Relaxed structures from a DFT study of an adlayer of CH3O on Si-terminated hexagonal MoSi2(10-11)

They can include metastable forms and reference structures, such as a clean host or a free molecule. Learned potentials proposed many of the starting structures, and made any amorphous part.

A slab (C9H27Mo18O9Si42), relaxed in rev-vdW-DF2 with the first 27 atoms held:
105
Lattice="10.3614 0 0 -1.1248 10.3002 0 0 0 25" pbc="T T F"
Si 4.466 0.665 6
Si 9.451 2.389 6.018
Si 7.545 4.098 6
Si 2.169 5.822 6.018
Si 0.262 7.532 6
Si 5.248 9.255 6.018
Si 1.502 1.751 6.596
Si 4.58 5.184 6.596
Si 7.659 8.617 6.596
Si 7.383 1.099 7.139
Mo 5.476 2.832 7.148
Si 0.1 4.532 7.139
Mo 8.555 6.265 7.148
Si 3.179 7.965 7.139
Mo 1.273 9.699 7.148
Mo 9.818 0.487 7.717
Mo 2.536 3.92 7.717
Mo 5.614 7.354 7.717
Si 3.408 1.566 8.296
Mo 8.417 3.292 8.287
Si 6.487 4.999 8.296
Mo 1.134 6.726 8.287
Si -0.796 8.433 8.296
Mo 4.213 10.159 8.287
Si 0.491 2.657 8.839
Si 3.57 6.09 8.839
Si 6.649 9.524 8.839
Si 4.482 3.797 9.345
Si 1.391 0.382 9.361
Si 6.381 2.101 9.43
Si 9.436 5.521 9.419
Si 7.55 7.224 9.376
Si 2.158 9.001 9.415
Si 8.776 1.467 10.041
Si 4.547 8.336 10.03
Si 1.468 4.878 10.098
Mo 2.375 2.535 10.435
Mo 5.435 5.982 10.488
Mo 8.521 9.414 10.501
Si 4.316 0.779 10.581
Si 0.056 7.726 10.563
Si 7.351 4.245 10.671
Mo 2.486 7.059 11.111
Mo 6.738 0.16 11.155
Mo 9.819 3.624 11.251
Mo 5.242 3.041 11.621
Si 3.436 4.733 11.615
Mo 8.334 6.477 11.631
Mo 1.079 9.979 11.61
Si 0.298 1.289 11.737
Si 6.384 8.095 11.76
Si 0.379 5.881 12.19
Si 7.685 2.319 12.312
Si 3.393 9.27 12.412
Si 3.219 1.825 12.666
Si 4.393 6.913 12.66
Si 8.771 0.072 12.805
Si 8.93 8.458 12.891
O 0.127 8.996 13.486
Si 0.461 3.546 13.56
Si 6.132 4.018 13.729
O 7.16 5.415 13.686
O 2.095 2.827 13.932
O 0.839 5.288 13.906
O 7.451 2.838 14.138
O 3.444 9.3 14.129
O 4.453 6.484 14.269
H 1.823 7.038 14.392
H 5.12 0.963 14.531
H 5.311 10.066 14.634
H 8.985 5.379 14.672
C 7.952 5.701 14.847
C 0.234 9.546 14.805
C 4.236 10.228 14.834
H 0.823 0.21 14.857
C 1.514 6.109 14.894
H 5.851 7.924 14.878
O -0.224 3.103 15.018
H 7.939 6.787 15.028
H 1.303 9.68 15.019
H 8.299 1.293 15.217
H 3.491 2.04 15.225
O 5.293 3.946 15.156
H 2.414 5.596 15.25
C 2.532 2.571 15.288
C 5.124 7.202 15.289
C 7.585 2.114 15.371
H -0.215 8.848 15.535
H 6.611 1.724 15.681
H 7.558 5.188 15.738
H 0.81 6.327 15.711
H 1.796 1.954 15.817
H 2.7 3.519 15.811
H 5.664 6.494 15.932
H 4.386 7.749 15.898
H 4.05 10.106 15.918
H 7.963 2.788 16.147
C -0.109 3.607 16.335
H 0.843 4.121 16.528
C 5.32 4.022 16.557
H 9.441 4.321 16.555
H 4.598 4.782 16.905
H -0.19 2.765 17.044
H 5.025 3.048 16.989
H 6.31 4.282 16.968

A slab (C9H27Mo18O9Si42), relaxed in rev-vdW-DF2 with the first 27 atoms held:
105
Lattice="10.3614 0 0 -1.1248 10.3002 0 0 0 25" pbc="T T F"
Si 4.466 0.665 6
Si 9.451 2.389 6.018
Si 7.545 4.098 6
Si 2.169 5.822 6.018
Si 0.262 7.532 6
Si 5.248 9.255 6.018
Si 1.502 1.751 6.596
Si 4.58 5.184 6.596
Si 7.659 8.617 6.596
Si 7.383 1.099 7.139
Mo 5.476 2.832 7.148
Si 0.1 4.532 7.139
Mo 8.555 6.265 7.148
Si 3.179 7.965 7.139
Mo 1.273 9.699 7.148
Mo 9.818 0.487 7.717
Mo 2.536 3.92 7.717
Mo 5.614 7.354 7.717
Si 3.408 1.566 8.296
Mo 8.417 3.292 8.287
Si 6.487 4.999 8.296
Mo 1.134 6.726 8.287
Si -0.796 8.433 8.296
Mo 4.213 10.159 8.287
Si 0.491 2.657 8.839
Si 3.57 6.09 8.839
Si 6.649 9.524 8.839
Si 1.403 0.364 9.363
Si 6.373 2.092 9.39
Si 4.482 3.798 9.363
Si 9.452 5.526 9.39
Si 7.561 7.231 9.363
Si 2.169 8.959 9.39
Si 8.773 1.442 10.007
Si 1.49 4.876 10.007
Si 4.569 8.309 10.007
Si 4.263 0.804 10.537
Si 7.342 4.237 10.537
Si 0.059 7.671 10.537
Mo 2.357 2.505 10.614
Mo 5.436 5.939 10.614
Mo 8.515 9.372 10.614
Mo 6.707 0.18 11.102
Mo 9.786 3.613 11.102
Mo 2.504 7.047 11.102
Mo 5.281 2.981 11.59
Mo 8.359 6.414 11.59
Mo 1.077 9.848 11.59
Si 0.286 1.253 11.736
Si 3.366 4.687 11.735
Si 6.444 8.12 11.736
Si 7.672 2.39 12.125
Si 0.389 5.824 12.125
Si 3.468 9.257 12.125
Si 8.674 0.247 12.768
Si 1.393 3.682 12.769
Si 4.471 7.114 12.769
Si 2.822 1.313 13.13
Si 5.902 4.747 13.129
Si 8.981 8.181 13.129
O 4.373 1.985 13.459
O 7.452 5.419 13.459
O 0.17 8.852 13.459
H 6.034 0.888 14.06
H 9.114 4.323 14.058
H 1.831 7.754 14.059
O 8.628 0.209 14.449
O 1.35 3.643 14.449
O 4.424 7.075 14.449
C 5.209 1.457 14.509
C 8.288 4.891 14.509
C 1.006 8.324 14.509
O 2.199 1.05 14.658
O 5.278 4.483 14.658
O 8.358 7.918 14.658
H 9.836 1.85 14.952
H 2.552 5.288 14.952
H 5.634 8.713 14.955
H 8.069 2.108 15.107
H 5.591 2.305 15.092
H 0.784 5.537 15.112
H 8.668 5.738 15.093
H 3.867 8.975 15.107
H 1.389 9.171 15.091
H 4.627 0.788 15.155
C 8.882 1.371 15.232
H 7.706 4.22 15.154
C 1.601 4.804 15.234
H 0.424 7.654 15.155
C 4.678 8.237 15.234
C 2.433 1.639 15.927
H 3.125 2.493 15.877
C 5.513 5.073 15.926
H 6.202 5.929 15.875
C 8.592 8.508 15.926
H 9.283 9.362 15.876
H 8.922 1.063 16.29
H 1.477 1.986 16.346
H 1.645 4.494 16.291
H 4.557 5.418 16.347
H 4.715 7.928 16.291
H 7.636 8.854 16.346
H 2.856 0.872 16.601
H 5.94 4.307 16.6
H 9.017 7.741 16.601

A slab (C9H27Mo18O9Si42), relaxed in rev-vdW-DF2 with the first 27 atoms held:
105
Lattice="10.3614 0 0 -1.1248 10.3002 0 0 0 25" pbc="T T F"
Si 4.466 0.665 6
Si 9.451 2.389 6.018
Si 7.545 4.098 6
Si 2.169 5.822 6.018
Si 0.262 7.532 6
Si 5.248 9.255 6.018
Si 1.502 1.751 6.596
Si 4.58 5.184 6.596
Si 7.659 8.617 6.596
Si 7.383 1.099 7.139
Mo 5.476 2.832 7.148
Si 0.1 4.532 7.139
Mo 8.555 6.265 7.148
Si 3.179 7.965 7.139
Mo 1.273 9.699 7.148
Mo 9.818 0.487 7.717
Mo 2.536 3.92 7.717
Mo 5.614 7.354 7.717
Si 3.408 1.566 8.296
Mo 8.417 3.292 8.287
Si 6.487 4.999 8.296
Mo 1.134 6.726 8.287
Si -0.796 8.433 8.296
Mo 4.213 10.159 8.287
Si 0.491 2.657 8.839
Si 3.57 6.09 8.839
Si 6.649 9.524 8.839
Si 1.393 0.358 9.358
Si 6.359 2.126 9.425
Si 4.47 3.798 9.367
Si 9.448 5.552 9.422
Si 7.542 7.24 9.376
Si 2.158 8.976 9.422
Si 1.482 4.862 10.026
Si 8.734 1.476 10.054
Si 4.559 8.359 10.058
Mo 2.385 2.511 10.447
Mo 5.431 5.964 10.485
Mo 8.499 9.432 10.508
Si 4.264 0.802 10.61
Si 7.404 4.208 10.559
Si 0.036 7.698 10.649
Mo 6.693 0.234 11.127
Mo 2.516 7.039 11.107
Mo 9.825 3.614 11.189
Mo 5.285 3.101 11.616
Mo 8.335 6.471 11.637
Mo 1.05 9.918 11.603
Si 0.237 1.228 11.741
Si 3.313 4.677 11.717
Si 6.472 8.158 11.794
Si 0.44 5.75 12.214
Si 3.42 9.352 12.442
Si 7.632 2.448 12.467
Si 4.524 7.021 12.583
Si 8.612 0.103 12.71
Si 6.413 5.13 12.712
Si 2.696 1.715 12.834
Si 1.001 3.264 13.191
O 4.266 2.188 13.454
O 0.002 8.913 13.63
Si 9.379 7.489 13.694
O 5.076 6.009 13.962
O 0.413 6.334 13.968
O 3.454 9.471 14.143
O 7.705 2.43 14.18
O 7.671 9.824 14.257
H 2.116 7.467 14.432
H 6.055 0.592 14.541
H 8.719 4.201 14.613
H 2.237 5.692 14.7
H 1.081 0.307 14.817
C 4.404 2.719 14.774
O 0.614 3.664 14.786
H 3.952 3.725 14.833
C 1.585 6.572 14.783
H 5.402 9.206 14.841
C 0.36 9.587 14.858
H 1.455 9.63 14.933
C 4.565 9.918 14.902
H 5.475 2.776 14.999
C 7.959 3.527 15.031
H 7.036 4.113 15.21
H 6.34 7.16 15.177
O 8.758 7.475 15.248
C 5.426 6.55 15.252
C 8.834 0.149 15.53
H 9.526 1.005 15.532
H 3.916 2.044 15.497
H 4.589 7.159 15.621
H -0.069 9.066 15.725
H 7.841 0.519 15.823
H 1.698 2.178 15.789
H 1.255 6.702 15.823
H 5.592 5.701 15.934
C 1.139 3.111 15.976
H 8.313 3.14 16.004
H 9.553 5.669 15.97
H 4.242 10.012 15.954
C 8.986 6.553 16.299
H 8.052 9.693 16.251
H 1.819 3.832 16.466
H 0.308 2.893 16.668
H 8.017 6.215 16.703
H 9.541 7.049 17.117

A slab (C10H30Mo18O10Si42), relaxed in rev-vdW-DF2 with the first 27 atoms held:
110
Lattice="10.3614 0 0 -1.1248 10.3002 0 0 0 25" pbc="T T F"
Si 4.466 0.665 6
Si 9.451 2.389 6.018
Si 7.545 4.098 6
Si 2.169 5.822 6.018
Si 0.262 7.532 6
Si 5.248 9.255 6.018
Si 1.502 1.751 6.596
Si 4.58 5.184 6.596
Si 7.659 8.617 6.596
Si 7.383 1.099 7.139
Mo 5.476 2.832 7.148
Si 0.1 4.532 7.139
Mo 8.555 6.265 7.148
Si 3.179 7.965 7.139
Mo 1.273 9.699 7.148
Mo 9.818 0.487 7.717
Mo 2.536 3.92 7.717
Mo 5.614 7.354 7.717
Si 3.408 1.566 8.296
Mo 8.417 3.292 8.287
Si 6.487 4.999 8.296
Mo 1.134 6.726 8.287
Si -0.796 8.433 8.296
Mo 4.213 10.159 8.287
Si 0.491 2.657 8.839
Si 3.57 6.09 8.839
Si 6.649 9.524 8.839
Si 4.482 3.801 9.345
Si 1.389 0.383 9.35
Si 6.38 2.115 9.431
Si 9.43 5.531 9.433
Si 7.549 7.231 9.39
Si 2.151 8.997 9.413
Si 8.769 1.479 10.034
Si 4.554 8.333 10.036
Si 1.452 4.888 10.107
Mo 2.366 2.537 10.436
Mo 5.444 5.982 10.49
Mo 8.507 9.446 10.468
Si 4.31 0.78 10.576
Si 0.029 7.755 10.599
Si 7.355 4.256 10.731
Mo 6.735 0.16 11.122
Mo 2.486 7.061 11.096
Mo 9.814 3.635 11.262
Mo 5.232 3.024 11.617
Si 3.43 4.726 11.598
Mo 1.064 9.986 11.592
Si 0.274 1.284 11.716
Mo 8.344 6.525 11.667
Si 6.4 8.114 11.796
Si 0.371 5.905 12.214
Si 7.696 2.258 12.336
Si 3.392 9.246 12.37
Si 3.215 1.818 12.666
Si 4.381 6.872 12.652
Si 8.792 0.019 12.773
Si 8.877 8.357 13.326
O 0.143 9.062 13.461
Si 0.461 3.562 13.58
Si 6.071 3.9 13.783
O 7.104 5.266 13.815
O 2.085 2.802 13.933
O 0.88 5.29 13.901
O 7.374 2.671 14.148
O 3.489 9.235 14.082
O 4.367 6.356 14.235
H 1.802 7.057 14.438
H 5.354 10.035 14.499
H 5.124 0.889 14.576
H 8.925 5.593 14.743
C 0.456 9.696 14.715
H 1.492 10.038 14.661
C 4.293 10.145 14.792
H 0.896 0.249 14.879
C 1.428 6.151 14.936
O -0.23 3.141 15.04
C 7.891 5.361 15.013
H 5.752 7.725 14.989
O 8.681 8.018 14.981
H 8.395 1.189 15.147
H 3.48 2.015 15.23
O 5.236 3.796 15.215
C 2.536 2.571 15.29
C 4.961 7.036 15.324
C 7.641 1.955 15.364
H 2.271 5.644 15.42
H 0.35 8.973 15.538
H 7.881 4.413 15.556
H 0.626 6.405 15.645
H 7.21 9.378 15.554
H 6.717 1.498 15.733
H 7.507 6.155 15.662
H 1.792 1.986 15.843
H 2.739 3.529 15.781
H 4.192 7.613 15.866
H 4.191 9.945 15.874
H 5.403 6.298 16.005
C 8.025 8.764 15.976
H 8.029 2.637 16.128
C -0.06 3.594 16.372
H 0.895 4.106 16.544
H 8.724 9.441 16.504
C 5.369 3.828 16.616
H 9.499 4.295 16.651
H 7.593 8.072 16.723
H 5.268 2.809 17.033
H 6.332 4.244 16.955
H 4.564 4.45 17.046
H -0.11 2.725 17.051

A slab (C10H30Mo18O10Si42), relaxed in rev-vdW-DF2 with the first 27 atoms held:
110
Lattice="10.3614 0 0 -1.1248 10.3002 0 0 0 25" pbc="T T F"
Si 4.466 0.665 6
Si 9.451 2.389 6.018
Si 7.545 4.098 6
Si 2.169 5.822 6.018
Si 0.262 7.532 6
Si 5.248 9.255 6.018
Si 1.502 1.751 6.596
Si 4.58 5.184 6.596
Si 7.659 8.617 6.596
Si 7.383 1.099 7.139
Mo 5.476 2.832 7.148
Si 0.1 4.532 7.139
Mo 8.555 6.265 7.148
Si 3.179 7.965 7.139
Mo 1.273 9.699 7.148
Mo 9.818 0.487 7.717
Mo 2.536 3.92 7.717
Mo 5.614 7.354 7.717
Si 3.408 1.566 8.296
Mo 8.417 3.292 8.287
Si 6.487 4.999 8.296
Mo 1.134 6.726 8.287
Si -0.796 8.433 8.296
Mo 4.213 10.159 8.287
Si 0.491 2.657 8.839
Si 3.57 6.09 8.839
Si 6.649 9.524 8.839
Si 1.377 0.38 9.372
Si 6.351 2.101 9.425
Si 4.462 3.795 9.374
Si 9.434 5.539 9.407
Si 7.536 7.235 9.351
Si 2.173 8.996 9.41
Si 1.455 4.905 10.042
Si 4.574 8.319 10.02
Si 8.772 1.469 10.061
Mo 2.325 2.561 10.503
Si 7.351 4.222 10.517
Si 0.093 7.667 10.504
Mo 5.404 5.954 10.571
Mo 8.497 9.377 10.573
Si 4.247 0.853 10.651
Mo 6.719 0.182 11.105
Mo 9.772 3.656 11.144
Mo 2.491 7.06 11.118
Mo 8.332 6.485 11.538
Mo 5.269 3.062 11.61
Mo 1.048 9.889 11.602
Si 3.337 4.688 11.713
Si 0.27 1.232 11.834
Si 6.423 8.096 11.807
Si 3.508 9.225 12.239
Si 7.608 2.438 12.4
Si 0.319 5.893 12.379
Si 8.617 0.131 12.727
Si 1.359 3.531 12.689
Si 4.413 6.948 12.739
Si -0.636 8.387 12.827
Si 6.697 4.96 12.865
O 4.143 2.059 13.523
Si 3.126 0.654 13.663
O 3.385 9.794 13.999
O 7.779 2.518 14.11
O 0.508 5.787 14.071
O 1.707 3.125 14.244
H 6.109 0.803 14.334
O 4.379 6.389 14.312
O 7.357 9.913 14.294
H 9.158 4.051 14.433
H 1.798 7.392 14.411
H 9.813 2.385 14.464
H 4.145 3.866 14.535
O 6.886 5.272 14.487
O -0.78 8.38 14.496
C 4.503 2.837 14.685
C 8.951 3.012 14.733
H 5.594 2.83 14.765
H 5.255 9.415 14.803
C 4.523 10.222 14.79
C 1.444 6.463 14.887
H 8.989 6.451 15.02
H 7.693 7.669 15.033
H 2.306 5.81 15.072
O 2.585 0.766 15.234
C 8.756 7.497 15.254
C 4.409 7.11 15.533
H 3.692 7.942 15.527
C 8.885 0.086 15.563
H 9.925 0.448 15.552
H 4.055 2.412 15.594
C 1.385 3.389 15.596
H 0.601 4.151 15.682
H 5.422 7.493 15.738
H 5.287 0.151 15.803
H 8.816 2.969 15.825
C 6.561 4.864 15.794
H 0.959 6.715 15.845
H 0.66 9.221 15.789
H 8.211 0.891 15.893
H 6.954 3.86 16.009
H 5.476 4.854 15.965
H 1.068 2.452 16.075
H 2.292 3.746 16.111
C 1.31 10.016 16.18
H 4.128 6.421 16.345
H 8.955 7.694 16.321
H 7.69 9.555 16.279
H 7.021 5.58 16.497
H 2.285 9.583 16.466
H 1.977 0.149 17.085

A slab (C10H30Mo18O10Si42), relaxed in rev-vdW-DF2 with the first 27 atoms held:
110
Lattice="10.3614 0 0 -1.1248 10.3002 0 0 0 25" pbc="T T F"
Si 4.466 0.665 6
Si 9.451 2.389 6.018
Si 7.545 4.098 6
Si 2.169 5.822 6.018
Si 0.262 7.532 6
Si 5.248 9.255 6.018
Si 1.502 1.751 6.596
Si 4.58 5.184 6.596
Si 7.659 8.617 6.596
Si 7.383 1.099 7.139
Mo 5.476 2.832 7.148
Si 0.1 4.532 7.139
Mo 8.555 6.265 7.148
Si 3.179 7.965 7.139
Mo 1.273 9.699 7.148
Mo 9.818 0.487 7.717
Mo 2.536 3.92 7.717
Mo 5.614 7.354 7.717
Si 3.408 1.566 8.296
Mo 8.417 3.292 8.287
Si 6.487 4.999 8.296
Mo 1.134 6.726 8.287
Si -0.796 8.433 8.296
Mo 4.213 10.159 8.287
Si 0.491 2.657 8.839
Si 3.57 6.09 8.839
Si 6.649 9.524 8.839
Si 1.416 0.365 9.363
Si 6.362 2.077 9.419
Si 4.476 3.79 9.356
Si 9.437 5.559 9.395
Si 7.553 7.245 9.361
Si 2.164 8.973 9.437
Si 1.471 4.9 10.025
Si 8.746 1.423 10.066
Si 4.538 8.354 10.063
Mo 5.419 5.995 10.473
Si 0.07 7.716 10.548
Mo 8.54 9.407 10.509
Si 4.324 0.765 10.57
Mo 2.34 2.538 10.564
Si 7.306 4.312 10.555
Mo 9.748 3.615 11.101
Mo 2.483 7.034 11.176
Mo 6.744 0.188 11.286
Si 0.315 1.283 11.639
Mo 5.241 3.026 11.641
Mo 8.342 6.461 11.611
Mo 1.119 9.941 11.605
Si 3.363 4.663 11.688
Si 6.441 8.119 11.7
Si 7.659 2.467 12.078
Si 0.36 5.89 12.167
Si 4.563 6.939 12.619
Si 3.427 9.249 12.559
Si 1.249 3.676 12.759
Si 8.872 8.559 12.801
Si 3.516 1.541 12.858
O 7.407 5.379 13.532
O -0.039 9.151 13.499
Si 7.751 0.207 13.646
Si 5.968 4.381 13.56
O 8.97 1.307 14.048
O 4.878 5.831 14.076
O 7.73 9.059 14.157
O 3.251 9.387 14.239
O 2.877 1.477 14.404
O 1.228 3.547 14.431
H 8.799 4.067 14.38
H 9.214 5.807 14.382
H 2.844 6.004 14.448
C 8.406 5.085 14.527
H 6.736 7.303 14.71
H 0.921 7.774 14.728
H 0.541 1.186 14.798
H 3.541 4.391 14.77
C 0.444 8.768 14.789
C 3.71 5.471 14.86
O 6.784 0.207 14.999
O 6.062 3.699 15.098
H 0.803 5.495 15.077
H 4.59 8.066 15.149
H 1.179 9.515 15.099
C 9.867 1.231 15.163
C 7.324 8.106 15.17
C 3.669 8.638 15.346
H 4.517 2.165 15.489
C 0.924 4.463 15.454
H 8.009 5.194 15.544
H -0.388 8.74 15.509
C 3.5 1.777 15.634
H 8.225 7.685 15.634
H 2.874 7.933 15.651
H 9.663 0.348 15.787
H 9.742 2.131 15.784
H 3.877 5.762 15.905
H 6.727 8.637 15.918
H -0.006 4.168 15.97
H 7.463 1.847 16.093
H 3.549 0.859 16.248
C 6.997 0.862 16.234
H 2.89 2.519 16.181
H 1.732 4.458 16.207
H 3.867 9.313 16.193
C 6.041 4.254 16.397
H 6.035 5.359 16.396
H 6.02 1.01 16.72
H 7.632 0.261 16.912
H 5.141 3.905 16.935
H 6.926 3.915 16.963

A slab (C10H30Mo18O10Si42), relaxed in rev-vdW-DF2 with the first 27 atoms held:
110
Lattice="10.3614 0 0 -1.1248 10.3002 0 0 0 25" pbc="T T F"
Si 4.466 0.665 6
Si 9.451 2.389 6.018
Si 7.545 4.098 6
Si 2.169 5.822 6.018
Si 0.262 7.532 6
Si 5.248 9.255 6.018
Si 1.502 1.751 6.596
Si 4.58 5.184 6.596
Si 7.659 8.617 6.596
Si 7.383 1.099 7.139
Mo 5.476 2.832 7.148
Si 0.1 4.532 7.139
Mo 8.555 6.265 7.148
Si 3.179 7.965 7.139
Mo 1.273 9.699 7.148
Mo 9.818 0.487 7.717
Mo 2.536 3.92 7.717
Mo 5.614 7.354 7.717
Si 3.408 1.566 8.296
Mo 8.417 3.292 8.287
Si 6.487 4.999 8.296
Mo 1.134 6.726 8.287
Si -0.796 8.433 8.296
Mo 4.213 10.159 8.287
Si 0.491 2.657 8.839
Si 3.57 6.09 8.839
Si 6.649 9.524 8.839
Si 1.411 0.366 9.342
Si 6.369 2.15 9.421
Si 4.493 3.808 9.352
Si 9.435 5.522 9.433
Si 7.569 7.227 9.355
Si 2.159 8.968 9.408
Si 8.742 1.449 10.064
Si 1.445 4.863 10.067
Si 4.548 8.354 10.059
Mo 2.392 2.526 10.477
Mo 5.449 6.036 10.473
Mo 8.54 9.422 10.483
Si 4.282 0.794 10.578
Si 0.049 7.715 10.612
Si 7.35 4.31 10.662
Mo 6.698 0.206 11.101
Mo 2.511 7.018 11.102
Mo 9.79 3.581 11.286
Si 0.314 1.28 11.575
Si 3.375 4.715 11.606
Si 6.531 8.142 11.63
Mo 5.276 3.115 11.66
Mo 8.389 6.509 11.673
Mo 1.051 9.927 11.663
Si 7.626 2.373 12.148
Si 0.417 5.844 12.221
Si 3.322 9.24 12.274
Si 2.801 1.762 12.766
Si 4.469 6.974 12.758
Si 5.591 4.995 13.279
Si 5.351 9.249 13.368
O 4.325 2.154 13.465
O 7.206 5.628 13.534
Si 0.25 3.484 13.609
Si 9.12 8.054 13.553
O 0.303 8.887 13.551
O 8.057 9.32 13.839
O 1.85 2.711 14.045
O 0.764 5.152 13.997
H 0.065 0.616 14.27
H 8.674 0.929 14.347
H 6.004 1.273 14.266
H 7.779 3.824 14.399
H 1.941 6.746 14.53
C 9.458 0.191 14.575
C 5.009 1.598 14.59
C 7.874 4.908 14.57
H 8.917 5.213 14.566
H 2.074 9.035 14.593
H 2.685 5.157 14.804
C 0.995 9.151 14.777
O 5.14 4.586 14.892
C 1.752 5.724 14.88
H 4.445 0.738 14.977
O 9.89 2.94 15.005
O 5.643 9.414 15.014
O 9.257 7.329 15.077
H 0.803 10.187 15.098
H 5.127 2.374 15.36
C 2.306 2.71 15.427
H 3.306 3.152 15.453
H 7.442 5.154 15.549
H 4.491 6.465 15.512
H 0.667 8.454 15.559
H 9.461 0.013 15.666
H 3.84 8.615 15.739
H 2.317 1.68 15.812
C 4.943 5.54 15.915
H 1.358 5.736 15.907
H 1.621 3.307 16.029
H 7.501 8.051 15.955
C 4.764 9.112 16.08
C 8.494 7.654 16.223
C 9.608 3.376 16.314
H 5.889 5.821 16.415
H 8.539 3.218 16.53
H 9.836 4.447 16.462
H 4.491 10.038 16.616
H 4.269 5.115 16.681
H 8.365 6.745 16.837
H 5.274 8.441 16.792
H 9.015 8.409 16.844
H -0.172 2.785 17.044

A slab (C12H36Mo18O12Si42), relaxed in rev-vdW-DF2 with the first 27 atoms held:
120
Lattice="10.3614 0 0 -1.1248 10.3002 0 0 0 25" pbc="T T F"
Si 4.466 0.665 6
Si 9.451 2.389 6.018
Si 7.545 4.098 6
Si 2.169 5.822 6.018
Si 0.262 7.532 6
Si 5.248 9.255 6.018
Si 1.502 1.751 6.596
Si 4.58 5.184 6.596
Si 7.659 8.617 6.596
Si 7.383 1.099 7.139
Mo 5.476 2.832 7.148
Si 0.1 4.532 7.139
Mo 8.555 6.265 7.148
Si 3.179 7.965 7.139
Mo 1.273 9.699 7.148
Mo 9.818 0.487 7.717
Mo 2.536 3.92 7.717
Mo 5.614 7.354 7.717
Si 3.408 1.566 8.296
Mo 8.417 3.292 8.287
Si 6.487 4.999 8.296
Mo 1.134 6.726 8.287
Si -0.796 8.433 8.296
Mo 4.213 10.159 8.287
Si 0.491 2.657 8.839
Si 3.57 6.09 8.839
Si 6.649 9.524 8.839
Si 1.415 0.355 9.331
Si 4.492 3.8 9.345
Si 6.375 2.112 9.404
Si 9.438 5.527 9.426
Si 7.555 7.243 9.367
Si 2.176 8.958 9.399
Si 8.746 1.438 10.047
Si 4.564 8.324 10.029
Si 1.453 4.856 10.057
Si 4.304 0.807 10.54
Mo 2.377 2.52 10.462
Mo 8.549 9.416 10.472
Si 7.357 4.3 10.592
Mo 5.44 5.971 10.578
Si 0.066 7.717 10.584
Mo 2.509 6.995 11.123
Mo 6.752 0.187 11.211
Mo 9.754 3.579 11.303
Si 0.334 1.261 11.531
Mo 5.276 3.032 11.609
Si 3.356 4.673 11.621
Mo 1.105 9.894 11.624
Mo 8.356 6.549 11.687
Si 6.435 8.143 11.719
Si 3.493 9.268 12.148
Si 7.611 2.442 12.162
Si 0.389 5.83 12.18
Si 2.715 1.748 12.723
Si 4.435 7.145 12.889
Si 5.704 4.841 13.154
O 4.216 2.104 13.444
O 0.353 8.831 13.449
O 7.209 5.619 13.491
Si 9.125 8.126 13.457
Si 6.522 10.258 13.535
Si 0.184 3.505 13.622
O 8.303 9.728 13.851
O 0.753 5.146 13.988
H 5.436 0.591 14.138
O 1.756 2.678 14.054
H 0.79 0.513 14.176
H 2.232 8.637 14.192
H 2.205 6.515 14.289
O 7.728 1.419 14.433
H 2.778 4.859 14.449
C 4.738 1.339 14.523
H 8.94 5.325 14.532
H 7.759 3.983 14.637
C 7.89 5.072 14.62
O 4.363 6.97 14.584
C 1.22 8.798 14.572
C 10.247 0.239 14.728
O 5.182 4.347 14.688
C 1.943 5.534 14.678
O 5.903 9.254 14.726
H 3.938 0.801 15.048
H 9.707 1.142 14.985
O 9.078 7.503 15.005
O 9.861 3.136 15.117
H 1.205 9.761 15.11
H 5.237 2.035 15.203
H 0.943 7.994 15.256
C 2.195 2.606 15.434
H 3.258 2.855 15.465
H 7.504 5.521 15.545
H 3.873 8.786 15.508
H -0.979 9.971 15.631
C 3.874 7.702 15.689
H 2.012 1.596 15.833
C 7.509 1.583 15.825
H 1.746 5.567 15.762
H 6.689 7.751 15.885
C 6.533 8.841 15.918
H 7.176 2.614 16.007
H 1.648 3.329 16.035
C 5.169 4.808 16.016
H 2.86 7.381 15.966
H 7.504 9.321 16.08
H 6.732 0.896 16.189
H 5.667 5.777 16.15
H 8.429 1.405 16.41
C 9.807 3.78 16.367
H -0.031 4.748 16.371
H 4.129 4.918 16.373
C 9.344 7.475 16.376
H -0.131 6.851 16.592
H 4.514 7.495 16.559
H 8.762 3.968 16.66
H 5.671 4.061 16.663
H -0.831 8.474 16.811
H 5.896 9.087 16.784
H 8.489 7.031 16.916
H -0.106 3.134 17.145
